Relaxed point defects in AsS (P21/c)

Each is one defect in a periodic cell, named by the atoms that it adds and removes. Nearby atoms may have rearranged, and its site needn't be the most stable one. Unless it was free, the lattice is the bulk crystal's, which may come from another functional.

One interstitial Br atom (As32BrS32, charge -1), relaxed in r2SCAN+rVV10:
65
Lattice="8.8811 0 8.343 1.1023 9.5817 -8.3606 -1.1023 9.5817 8.3606" pbc="T T T"
As 1.566 10.248 -5.594
S 3.091 9.602 -4.02
As 2.023 6.211 -2.959
S 2.246 12.22 -2.255
S 5.517 9.195 -1.865
As 0.907 4.597 -1.37
As 4.017 5.935 -1.412
As 1.109 13.899 -1.265
S 2.079 8.923 -0.524
As 6.849 8.101 -0.382
S 2.58 5.07 0.122
S 2.638 14.867 0.114
S 7.781 9.976 0.53
As 3.393 10.506 0.55
As 5.9 13.561 0.97
As 1.105 7.858 1.129
As 1.225 17.782 1.505
S 1.497 2.259 1.558
S 4.501 8.908 1.749
S 1.597 11.371 1.694
S 5.098 15.381 2.064
S 5.07 4.863 2.287
S 8.054 6.849 2.501
As 7.826 12.991 2.453
As 3.057 7.525 2.712
As 0.465 9.728 2.698
Br 4.627 12.048 2.877
As 3.277 17.915 2.975
As 6.498 15.997 3.689
S 1.191 5.058 3.76
As 6.345 6.034 3.756
S 1.535 14.465 3.751
S 7.059 9.997 4.096
S 1.971 8.876 4.207
S 7.32 13.991 4.365
As 2.615 3.481 4.591
S 7.507 4.242 4.567
As 2.362 12.573 4.75
As 0.496 6.212 5.505
As 5.489 1.358 5.575
As 8.591 9.179 5.562
As 5.871 11.166 5.63
S 3.895 4.876 5.825
S 0.511 12.259 6.074
S 3.851 13.698 6.066
S 7.545 7.485 6.592
S 4.609 9.553 6.595
S 7.564 17.084 6.744
As 2.633 6.443 6.836
As 7.937 11.053 7.081
As 7.45 1.524 7.166
S 6.451 4.925 7.96
As 5.889 8.281 7.954
S 0.85 9.103 7.992
S 6.47 14.067 8.184
As 2.058 10.921 8.659
S 7.118 9.993 8.833
As 7.937 5.229 9.626
As 5.183 12.86 9.621
As 7.988 14.747 9.762
S 3.368 9.836 10.161
S 7.201 7.03 10.832
As 7.212 12.798 11.144
S 5.84 9.952 12.495
As 7.366 9.303 14.079

One interstitial Br atom (As32BrS32, charge +1), loosely relaxed in r2SCAN+rVV10:
65
Lattice="8.8811 0 8.343 1.1023 9.5817 -8.3606 -1.1023 9.5817 8.3606" pbc="T T T"
As 1.5 9.878 -5.679
S 3.072 9.297 -4.12
As 1.883 6.375 -2.759
S 1.84 12.024 -2.726
S 5.547 9.342 -1.871
As 0.749 13.683 -1.638
As 0.975 4.463 -1.4
As 3.878 6.214 -1.199
As 6.88 8.203 -0.432
S 1.889 9.022 -0.393
S 2.203 14.248 0.08
S 2.484 5.091 0.205
S 8.061 9.99 0.349
As 3.159 10.745 0.376
As 1.459 17.723 1.207
As 1.162 8.011 1.428
As 6.096 12.705 1.377
S 1.226 2.154 1.677
S 4.489 9.539 1.745
S 1.593 11.617 1.781
S 4.999 4.966 2.414
S 4.867 14.261 2.441
S 7.845 7.063 2.705
As 3.271 7.991 2.823
As 8.199 12.774 2.775
As 3.438 17.953 2.769
As 0.533 9.965 2.894
S 1.366 5.145 3.628
As 6.164 15.61 3.715
S 1.578 14.92 3.826
As 6.186 6.131 3.948
S 6.817 9.878 4.166
As 2.455 3.24 4.371
S 2.079 9.161 4.371
S 7.477 13.903 4.522
S 7.42 4.384 4.74
As 2.637 13.063 4.657
As 5.628 1.363 5.442
As 0.468 6.111 5.366
As 5.748 11.352 5.549
As 8.371 9.12 5.656
S 0.869 12.326 5.867
S 3.767 4.215 5.959
S 3.94 14.161 6.153
S 7.444 16.972 6.596
S 4.492 10.051 6.839
As 7.689 1.446 6.905
As 2.343 5.607 6.925
As 7.882 11.241 6.914
S 7.224 7.694 6.971
S 0.997 9.354 7.852
Br 3.83 7.029 8.091
S 6.201 4.252 8.172
As 5.795 8.896 8.289
S 6.484 14.291 8.349
As 1.952 11.207 8.769
S 7.236 10.551 8.873
As 7.73 5.107 9.624
As 5.193 13.025 9.733
As 7.902 15.029 9.997
S 3.331 10.175 10.245
S 6.689 6.809 10.691
As 7.18 13.011 11.31
S 5.82 9.807 12.32
As 7.345 9.088 13.857

One interstitial Br atom (As32BrS32, atomic moments summing to 0.6 μB), loosely relaxed in r2SCAN+rVV10:
65
Lattice="8.8811 0 8.343 1.1023 9.5817 -8.3606 -1.1023 9.5817 8.3606" pbc="T T T"
As 1.523 9.903 -5.574
S 3.096 9.335 -4.025
As 1.87 6.347 -2.806
S 2.086 12.178 -2.671
S 5.59 9.309 -1.88
As 0.892 13.785 -1.618
As 0.915 4.488 -1.403
As 3.845 6.181 -1.223
As 6.933 8.151 -0.463
S 1.871 9.029 -0.473
S 2.372 14.638 -0.111
S 2.421 5.125 0.2
As 3.274 10.673 0.262
S 8.074 9.933 0.38
As 1.462 17.71 1.35
As 1.076 8.108 1.37
As 6.034 12.525 1.454
S 1.79 11.701 1.645
S 1.243 2.144 1.717
S 4.502 9.366 1.651
S 5.039 5.045 2.304
S 7.973 7.032 2.607
S 4.801 14.028 2.562
As 3.178 7.937 2.766
As 0.623 10.137 2.798
As 8.144 12.629 2.851
As 3.458 17.958 2.868
S 1.219 5.139 3.488
As 6.249 6.192 3.834
S 1.571 14.83 3.821
As 6.097 15.422 3.784
S 6.68 9.692 4.168
S 2.102 9.24 4.297
As 2.597 3.516 4.379
S 7.42 13.744 4.597
S 7.412 4.412 4.663
As 2.58 12.967 4.709
As 0.198 6.112 5.158
As 5.618 1.401 5.487
As 5.649 11.181 5.571
As 8.265 8.99 5.659
S 3.764 4.825 5.794
S 0.777 12.304 5.915
S 3.885 14.071 6.196
S 7.501 16.989 6.541
As 2.315 6.294 6.726
As 7.891 11.216 6.739
As 7.672 1.457 6.964
S 4.489 9.918 6.993
S 7.191 7.644 7.119
S 0.988 9.275 7.94
S 6.083 4.115 8.242
S 6.516 14.256 8.269
As 5.867 8.921 8.511
Br 3.906 6.906 8.599
S 7.359 10.649 8.781
As 1.938 11.159 8.811
As 7.654 4.948 9.671
As 5.197 13.043 9.669
As 7.966 14.951 9.904
S 3.317 10.193 10.324
S 6.613 6.629 10.761
As 7.172 12.983 11.259
S 5.841 9.886 12.347
As 7.382 9.16 13.863
